Relaxed structures: P-3m1 Ta2C(10-10) on Pnma TlAgTe(100)

5 cells of Ta2C(10-10) on 2 of TlAgTe(100), with [0001] along [010]; the film is strained by +0.9% and −1.2% in the plane and +0.1% along its normal. The learned potential PET-MAD placed the film on the substrate, for up to three pairs of terminations. DFT then relaxed up to 6 Å on each side of the interface, with the rest of the substrate held and the rest of the film rigid, and the same atoms of each slab alone.

The interface (24 Ag, 25 C, 50 Ta, 24 Te and 24 Tl atoms), relaxed in r2SCAN+rVV10:
147
Lattice="4.8758 0 0 0 15.6607 0 0 0 53.76" pbc="T T F"
Tl 1.226 1.157 7.141
Tl 1.226 8.987 7.141
Te 3.662 3.034 8.426
Te 3.662 10.864 8.426
Ag 1.226 4.355 8.824
Ag 1.226 12.185 8.824
Te 1.216 6.974 9.702
Te 1.216 14.805 9.702
Ag 3.654 0.621 9.859
Ag 3.654 8.451 9.859
Tl 1.224 2.476 11.337
Tl 1.224 10.306 11.337
Tl 3.657 5.265 11.379
Tl 3.657 13.095 11.379
Ag 1.219 7.191 12.743
Ag 1.219 15.022 12.743
Te 3.657 0.816 12.931
Te 3.657 8.646 12.931
Te 1.219 4.731 14.066
Te 1.219 12.561 14.066
Ag 3.657 3.276 14.254
Ag 3.657 11.107 14.254
Tl 1.219 1.366 15.571
Tl 1.219 9.197 15.571
Tl 3.657 6.464 15.789
Tl 3.657 14.294 15.789
Ag 1.219 4.554 17.105
Ag 1.219 12.384 17.105
Te 3.657 3.099 17.293
Te 3.657 10.93 17.293
Te 1.219 7.014 18.428
Te 1.219 14.845 18.428
Ag 3.657 0.639 18.617
Ag 3.657 8.469 18.617
Tl 1.219 2.549 19.933
Tl 1.219 10.379 19.933
Tl 3.657 5.281 20.151
Tl 3.657 13.112 20.151
Ag 1.219 7.191 21.468
Ag 1.219 15.022 21.468
Te 3.657 0.816 21.656
Te 3.657 8.646 21.656
Te 1.219 4.731 22.791
Te 1.219 12.561 22.791
Ag 3.657 3.276 22.979
Ag 3.657 11.107 22.979
Tl 1.219 1.366 24.296
Tl 1.219 9.197 24.296
Tl 3.657 6.464 24.513
Tl 3.657 14.294 24.513
Ag 1.219 4.554 25.83
Ag 1.219 12.384 25.83
Te 3.657 3.099 26.018
Te 3.657 10.93 26.018
Te 1.219 7.014 27.153
Te 1.219 14.845 27.153
Ag 3.657 0.639 27.341
Ag 3.657 8.469 27.341
Tl 1.25 10.491 28.514
Tl 1.126 2.975 28.607
Tl 3.526 5.627 29.171
Tl 3.616 13.741 29.26
Te 3.696 8.652 30.142
Te 3.481 1.278 30.395
Ag 1.293 8.281 31.655
Ag 1.078 1.939 31.836
Te 0.687 5.127 32.022
Te 1.019 11.571 31.957
Tl 3.567 14.615 32.983
Tl 3.65 8.162 33.185
Ag 3.582 2.044 33.321
Ag 3.547 11.412 33.408
Ta 1.019 3.649 34.337
Ta 1.063 6.743 34.323
Ta 1.032 9.886 34.327
Ta 1.032 13.073 34.33
Ta 0.987 0.508 34.391
C 2.166 2.074 35.182
C 2.205 5.186 35.177
C 2.149 8.336 35.239
C 2.136 11.481 35.234
C 2.177 14.615 35.208
Ta 3.401 0.515 36.028
Ta 3.419 3.625 36.012
Ta 3.398 6.764 36.024
Ta 3.395 9.899 36.032
Ta 3.404 13.043 36.04
Ta 0.937 2.072 37.028
Ta 0.93 5.198 36.998
Ta 0.917 8.334 37.029
Ta 0.917 11.473 37.019
Ta 0.929 14.601 37.034
C 2.208 0.51 37.874
C 2.211 3.639 37.859
C 2.198 6.768 37.862
C 2.195 9.908 37.867
C 2.203 13.034 37.866
Ta 3.447 2.078 38.766
Ta 3.439 5.209 38.757
Ta 3.434 8.339 38.763
Ta 3.436 11.47 38.767
Ta 3.441 14.608 38.767
Ta 0.969 0.501 39.685
Ta 0.969 3.634 39.685
Ta 0.969 6.766 39.685
Ta 0.969 9.898 39.685
Ta 0.969 13.03 39.685
C 2.209 2.08 40.582
C 2.209 5.213 40.582
C 2.209 8.345 40.582
C 2.209 11.477 40.582
C 2.209 14.609 40.582
Ta 3.453 0.531 41.478
Ta 3.453 3.663 41.478
Ta 3.453 6.795 41.478
Ta 3.453 9.928 41.478
Ta 3.453 13.06 41.478
Ta 0.982 2.087 42.407
Ta 0.982 5.219 42.407
Ta 0.982 8.351 42.407
Ta 0.982 11.483 42.407
Ta 0.982 14.615 42.407
C 2.212 0.524 43.295
C 2.212 3.656 43.295
C 2.212 6.788 43.295
C 2.212 9.92 43.295
C 2.212 13.053 43.295
Ta 3.498 2.094 44.114
Ta 3.498 5.226 44.114
Ta 3.498 8.358 44.114
Ta 3.498 11.49 44.114
Ta 3.498 14.622 44.114
Ta 1.06 0.526 45.139
Ta 1.06 3.658 45.139
Ta 1.06 6.79 45.139
Ta 1.06 9.922 45.139
Ta 1.06 13.054 45.139
C 2.291 2.092 46.045
C 2.291 5.224 46.045
C 2.291 8.357 46.045
C 2.291 11.489 46.045
C 2.291 14.621 46.045
Ta 3.506 0.528 46.639
Ta 3.506 3.66 46.639
Ta 3.506 6.793 46.639
Ta 3.506 9.925 46.639
Ta 3.506 13.057 46.639

The strained slab of P-3m1 Ta2C(10-10) alone (25 C and 50 Ta atoms), relaxed in r2SCAN+rVV10:
75
Lattice="4.8758 0 0 0 15.6607 0 0 0 25.6" pbc="T T F"
Ta 0.806 0.551 6.733
Ta 0.806 3.684 6.733
Ta 0.807 6.816 6.732
Ta 0.807 9.947 6.733
Ta 0.806 13.079 6.733
C 2.067 2.118 7.321
C 2.068 5.25 7.322
C 2.068 8.383 7.322
C 2.068 11.514 7.321
C 2.067 14.647 7.321
Ta 3.273 0.552 8.236
Ta 3.273 3.684 8.236
Ta 3.274 6.816 8.236
Ta 3.274 9.949 8.237
Ta 3.273 13.081 8.236
Ta 0.84 2.117 9.247
Ta 0.84 5.249 9.247
Ta 0.841 8.381 9.247
Ta 0.84 11.513 9.247
Ta 0.84 14.645 9.247
C 2.123 0.553 10.099
C 2.123 3.685 10.099
C 2.123 6.817 10.099
C 2.123 9.949 10.099
C 2.123 13.082 10.099
Ta 3.362 2.122 10.978
Ta 3.362 5.254 10.978
Ta 3.362 8.386 10.978
Ta 3.362 11.518 10.978
Ta 3.362 14.651 10.978
Ta 0.885 0.546 11.902
Ta 0.885 3.678 11.902
Ta 0.885 6.81 11.902
Ta 0.885 9.942 11.902
Ta 0.885 13.075 11.902
C 2.125 2.125 12.799
C 2.125 5.257 12.799
C 2.125 8.389 12.799
C 2.125 11.521 12.799
C 2.125 14.654 12.799
Ta 3.369 0.576 13.695
Ta 3.369 3.708 13.695
Ta 3.369 6.84 13.695
Ta 3.369 9.972 13.695
Ta 3.369 13.104 13.695
Ta 0.898 2.131 14.624
Ta 0.898 5.263 14.624
Ta 0.898 8.395 14.624
Ta 0.898 11.528 14.624
Ta 0.898 14.66 14.624
C 2.128 0.569 15.513
C 2.128 3.701 15.513
C 2.128 6.833 15.513
C 2.128 9.965 15.513
C 2.128 13.097 15.513
Ta 3.413 2.139 16.331
Ta 3.413 5.271 16.331
Ta 3.413 8.403 16.331
Ta 3.413 11.535 16.331
Ta 3.413 14.667 16.331
Ta 0.975 0.57 17.356
Ta 0.975 3.702 17.356
Ta 0.975 6.834 17.356
Ta 0.975 9.966 17.356
Ta 0.975 13.099 17.356
C 2.206 2.137 18.262
C 2.206 5.269 18.262
C 2.206 8.401 18.262
C 2.206 11.533 18.262
C 2.206 14.665 18.262
Ta 3.421 0.573 18.856
Ta 3.421 3.705 18.856
Ta 3.421 6.837 18.856
Ta 3.421 9.969 18.856
Ta 3.421 13.101 18.856

The interface (24 Ag, 25 C, 50 Ta, 24 Te and 24 Tl atoms), relaxed in r2SCAN+rVV10:
147
Lattice="4.8758 0 0 0 15.6607 0 0 0 51.84" pbc="T T F"
Tl 3.656 6.423 6.617
Tl 3.656 14.254 6.617
Te 3.659 3.125 7.597
Te 3.659 10.955 7.597
Ag 1.222 4.344 8.098
Ag 1.222 12.174 8.098
Te 1.221 7.063 8.893
Te 1.221 14.894 8.893
Ag 3.66 0.798 9.145
Ag 3.66 8.628 9.145
Tl 1.227 2.49 10.489
Tl 1.227 10.321 10.489
Tl 3.659 5.238 10.625
Tl 3.659 13.069 10.625
Ag 1.219 7.191 11.951
Ag 1.219 15.022 11.951
Te 3.657 0.816 12.14
Te 3.657 8.646 12.14
Te 1.219 4.731 13.275
Te 1.219 12.561 13.275
Ag 3.657 3.276 13.463
Ag 3.657 11.107 13.463
Tl 1.219 1.366 14.78
Tl 1.219 9.197 14.78
Tl 3.657 6.464 14.997
Tl 3.657 14.294 14.997
Ag 1.219 4.554 16.314
Ag 1.219 12.384 16.314
Te 3.657 3.099 16.502
Te 3.657 10.93 16.502
Te 1.219 7.014 17.637
Te 1.219 14.845 17.637
Ag 3.657 0.639 17.825
Ag 3.657 8.469 17.825
Tl 1.219 2.549 19.142
Tl 1.219 10.379 19.142
Tl 3.657 5.281 19.359
Tl 3.657 13.112 19.359
Ag 1.219 7.191 20.676
Ag 1.219 15.022 20.676
Te 3.657 0.816 20.864
Te 3.657 8.646 20.864
Te 1.219 4.731 21.999
Te 1.219 12.561 21.999
Ag 3.657 3.276 22.188
Ag 3.657 11.107 22.188
Tl 1.219 1.366 23.504
Tl 1.219 9.197 23.504
Tl 3.657 6.464 23.722
Tl 3.657 14.294 23.722
Ag 1.219 4.554 25.038
Ag 1.219 12.384 25.038
Te 3.657 3.099 25.227
Te 3.657 10.93 25.227
Te 1.219 7.014 26.362
Te 1.219 14.845 26.362
Ag 3.657 0.639 26.55
Ag 3.657 8.469 26.55
Tl 1.001 2.559 27.875
Tl 3.37 5.282 27.921
Tl 0.62 10.345 28.211
Tl 3.128 12.841 28.168
Ag 0.17 15.032 28.817
Ag 4.744 7.669 29.092
Te 2.965 0.73 29.911
Ag 3.517 3.431 30.227
Ag 2.606 11.037 30.357
Te 2.303 7.837 30.514
Te 1.085 4.604 30.925
Te 0.871 13.634 31.128
Tl 0.065 10.358 31.673
Tl 0.155 1.397 31.888
Ta 2.418 9.274 32.939
Ta 2.209 3.085 33.043
Ta 2.308 6.164 32.969
Ta 2.351 12.371 33.013
Ta 2.259 15.448 32.971
C 3.49 4.604 33.736
C 3.513 13.939 33.745
C 3.393 1.442 33.763
C 3.55 7.699 33.764
C 3.546 10.83 33.825
Ta 4.663 3 34.634
Ta 4.711 6.123 34.622
Ta 4.764 9.247 34.633
Ta 4.664 15.53 34.633
Ta 4.723 12.406 34.665
Ta 2.202 1.431 35.617
Ta 2.225 4.58 35.614
Ta 2.258 7.704 35.593
Ta 2.261 10.824 35.626
Ta 2.23 13.956 35.612
C 3.49 3 36.467
C 3.521 6.136 36.46
C 3.533 9.26 36.466
C 3.52 12.394 36.474
C 3.493 15.53 36.467
Ta 4.737 1.433 37.354
Ta 4.744 4.561 37.355
Ta 4.755 7.689 37.356
Ta 4.756 10.825 37.364
Ta 4.743 13.969 37.362
Ta 2.273 3.008 38.276
Ta 2.273 6.14 38.276
Ta 2.273 9.272 38.276
Ta 2.273 12.404 38.276
Ta 2.273 15.536 38.276
C 3.514 1.429 39.173
C 3.514 4.561 39.173
C 3.514 7.693 39.173
C 3.514 10.825 39.173
C 3.514 13.957 39.173
Ta 4.757 2.978 40.069
Ta 4.757 6.11 40.069
Ta 4.757 9.242 40.069
Ta 4.757 12.374 40.069
Ta 4.757 15.507 40.069
Ta 2.287 1.423 40.998
Ta 2.287 4.555 40.998
Ta 2.287 7.687 40.998
Ta 2.287 10.819 40.998
Ta 2.287 13.951 40.998
C 3.516 2.985 41.886
C 3.516 6.117 41.886
C 3.516 9.249 41.886
C 3.516 12.382 41.886
C 3.516 15.514 41.886
Ta 4.802 1.415 42.705
Ta 4.802 4.547 42.705
Ta 4.802 7.679 42.705
Ta 4.802 10.812 42.705
Ta 4.802 13.944 42.705
Ta 2.364 2.984 43.73
Ta 2.364 6.116 43.73
Ta 2.364 9.248 43.73
Ta 2.364 12.38 43.73
Ta 2.364 15.512 43.73
C 3.595 1.417 44.636
C 3.595 4.549 44.636
C 3.595 7.681 44.636
C 3.595 10.813 44.636
C 3.595 13.945 44.636
Ta 4.81 2.981 45.23
Ta 4.81 6.113 45.23
Ta 4.81 9.245 45.23
Ta 4.81 12.377 45.23
Ta 4.81 15.509 45.23

The interface (24 Ag, 25 C, 50 Ta, 24 Te and 24 Tl atoms), relaxed in r2SCAN+rVV10:
147
Lattice="4.8758 0 0 0 15.6607 0 0 0 53.76" pbc="T T F"
Tl 1.226 1.157 7.149
Tl 1.226 8.987 7.149
Te 3.662 3.034 8.434
Te 3.662 10.864 8.434
Ag 1.226 4.355 8.832
Ag 1.226 12.185 8.832
Te 1.216 6.974 9.711
Te 1.216 14.805 9.711
Ag 3.654 0.621 9.867
Ag 3.654 8.451 9.867
Tl 1.224 2.476 11.345
Tl 1.224 10.306 11.345
Tl 3.657 5.265 11.387
Tl 3.657 13.095 11.387
Ag 1.219 7.191 12.751
Ag 1.219 15.022 12.751
Te 3.657 0.816 12.94
Te 3.657 8.646 12.94
Te 1.219 4.731 14.075
Te 1.219 12.561 14.075
Ag 3.657 3.276 14.263
Ag 3.657 11.107 14.263
Tl 1.219 1.366 15.58
Tl 1.219 9.197 15.58
Tl 3.657 6.464 15.797
Tl 3.657 14.294 15.797
Ag 1.219 4.554 17.114
Ag 1.219 12.384 17.114
Te 3.657 3.099 17.302
Te 3.657 10.93 17.302
Te 1.219 7.014 18.437
Te 1.219 14.845 18.437
Ag 3.657 0.639 18.625
Ag 3.657 8.469 18.625
Tl 1.219 2.549 19.942
Tl 1.219 10.379 19.942
Tl 3.657 5.281 20.16
Tl 3.657 13.112 20.16
Ag 1.219 7.191 21.476
Ag 1.219 15.022 21.476
Te 3.657 0.816 21.664
Te 3.657 8.646 21.664
Te 1.219 4.731 22.799
Te 1.219 12.561 22.799
Ag 3.657 3.276 22.988
Ag 3.657 11.107 22.988
Tl 1.219 1.366 24.305
Tl 1.219 9.197 24.305
Tl 3.657 6.464 24.522
Tl 3.657 14.294 24.522
Ag 1.219 4.554 25.839
Ag 1.219 12.384 25.839
Te 3.657 3.099 26.027
Te 3.657 10.93 26.027
Te 1.219 7.014 27.162
Te 1.219 14.845 27.162
Ag 3.657 0.639 27.35
Ag 3.657 8.469 27.35
Tl 1.212 2.71 28.511
Tl 1.181 10.47 28.523
Tl 3.624 13.468 29.089
Tl 3.523 5.074 29.358
Ag 0.107 7.579 29.783
Te 3.711 1.129 30.081
Ag 1.343 1.044 31.804
Te 1.792 9.783 31.837
Te 1.196 13.267 31.78
Te 1.35 4.225 31.858
Tl 3.917 7.199 32.308
Tl 3.846 15.168 32.595
Ag 3.832 2.663 32.666
Ag 3.844 11.665 32.655
Ta 1.398 11.735 34.219
Ta 1.411 2.472 34.296
Ta 1.474 5.548 34.304
Ta 1.506 8.609 34.298
Ta 1.494 14.897 34.283
Ta 3.831 0.868 35.187
Ta 3.824 3.995 35.245
Ta 3.84 7.084 35.175
Ta 3.829 10.199 35.194
Ta 3.843 13.352 35.171
C 0.221 2.41 36.047
C 0.224 8.66 36.033
C 0.223 11.78 36.008
C 0.217 14.932 36.008
C 0.234 5.536 36.051
Ta 1.479 0.837 36.922
Ta 1.488 3.972 36.948
Ta 1.487 7.1 36.941
Ta 1.485 10.227 36.92
Ta 1.486 13.35 36.911
Ta 3.895 8.657 37.849
Ta 3.891 11.789 37.839
Ta 3.897 14.919 37.838
Ta 3.889 2.399 37.857
Ta 3.896 5.537 37.861
C 0.259 0.83 38.729
C 0.257 3.966 38.741
C 0.261 7.101 38.742
C 0.261 10.23 38.728
C 0.261 13.358 38.724
Ta 1.498 2.407 39.624
Ta 1.498 5.54 39.624
Ta 1.498 8.672 39.624
Ta 1.498 11.804 39.624
Ta 1.498 14.936 39.624
Ta 3.89 0.812 40.52
Ta 3.89 3.944 40.52
Ta 3.89 7.076 40.52
Ta 3.89 10.208 40.52
Ta 3.89 13.34 40.52
C 0.254 2.391 41.417
C 0.254 5.523 41.417
C 0.254 8.655 41.417
C 0.254 11.787 41.417
C 0.254 14.919 41.417
Ta 1.493 0.828 42.321
Ta 1.493 3.96 42.321
Ta 1.493 7.093 42.321
Ta 1.493 10.225 42.321
Ta 1.493 13.357 42.321
Ta 3.881 2.392 43.174
Ta 3.881 5.524 43.174
Ta 3.881 8.656 43.174
Ta 3.881 11.788 43.174
Ta 3.881 14.92 43.174
C 0.24 0.826 44.122
C 0.24 3.958 44.122
C 0.24 7.09 44.122
C 0.24 10.222 44.122
C 0.24 13.354 44.122
Ta 1.445 2.394 45.045
Ta 1.445 5.526 45.045
Ta 1.445 8.658 45.045
Ta 1.445 11.791 45.045
Ta 1.445 14.923 45.045
Ta 3.937 0.826 45.911
Ta 3.937 3.958 45.911
Ta 3.937 7.09 45.911
Ta 3.937 10.223 45.911
Ta 3.937 13.355 45.911
C 0.127 2.394 46.621
C 0.127 5.526 46.621
C 0.127 8.658 46.621
C 0.127 11.79 46.621
C 0.127 14.922 46.621

The strained slab of P-3m1 Ta2C(10-10) alone (25 C and 50 Ta atoms), relaxed in r2SCAN+rVV10:
75
Lattice="4.8758 0 0 0 15.6607 0 0 0 25.6" pbc="T T F"
Ta 1.522 2.394 6.674
Ta 1.521 5.526 6.673
Ta 1.521 8.658 6.673
Ta 1.521 11.79 6.673
Ta 1.521 14.921 6.673
Ta 3.851 0.826 7.473
Ta 3.851 3.958 7.473
Ta 3.851 7.09 7.473
Ta 3.851 10.223 7.473
Ta 3.85 13.355 7.473
C 0.238 2.392 8.348
C 0.238 5.524 8.348
C 0.238 8.657 8.348
C 0.238 11.789 8.348
C 0.238 14.921 8.348
Ta 1.489 0.826 9.255
Ta 1.489 3.958 9.255
Ta 1.489 7.091 9.255
Ta 1.489 10.223 9.255
Ta 1.489 13.355 9.255
Ta 3.899 2.389 10.15
Ta 3.899 5.521 10.15
Ta 3.899 8.654 10.15
Ta 3.899 11.786 10.15
Ta 3.899 14.918 10.15
C 0.251 0.826 11.055
C 0.251 3.959 11.055
C 0.251 7.091 11.055
C 0.251 10.223 11.055
C 0.251 13.355 11.055
Ta 1.491 2.401 11.94
Ta 1.491 5.533 11.94
Ta 1.491 8.665 11.94
Ta 1.491 11.798 11.94
Ta 1.491 14.93 11.94
Ta 3.883 0.805 12.836
Ta 3.883 3.938 12.836
Ta 3.883 7.07 12.836
Ta 3.883 10.202 12.836
Ta 3.883 13.334 12.836
C 0.247 2.385 13.733
C 0.247 5.517 13.733
C 0.247 8.649 13.733
C 0.247 11.781 13.733
C 0.247 14.913 13.733
Ta 1.486 0.822 14.637
Ta 1.486 3.954 14.637
Ta 1.486 7.086 14.637
Ta 1.486 10.218 14.637
Ta 1.486 13.351 14.637
Ta 3.873 2.386 15.49
Ta 3.873 5.518 15.49
Ta 3.873 8.65 15.49
Ta 3.873 11.782 15.49
Ta 3.873 14.914 15.49
C 0.233 0.82 16.438
C 0.233 3.952 16.438
C 0.233 7.084 16.438
C 0.233 10.216 16.438
C 0.233 13.348 16.438
Ta 1.438 2.388 17.361
Ta 1.438 5.52 17.361
Ta 1.438 8.652 17.361
Ta 1.438 11.784 17.361
Ta 1.438 14.916 17.361
Ta 3.93 0.82 18.227
Ta 3.93 3.952 18.227
Ta 3.93 7.084 18.227
Ta 3.93 10.216 18.227
Ta 3.93 13.349 18.227
C 0.12 2.388 18.937
C 0.12 5.52 18.937
C 0.12 8.652 18.937
C 0.12 11.784 18.937
C 0.12 14.916 18.937
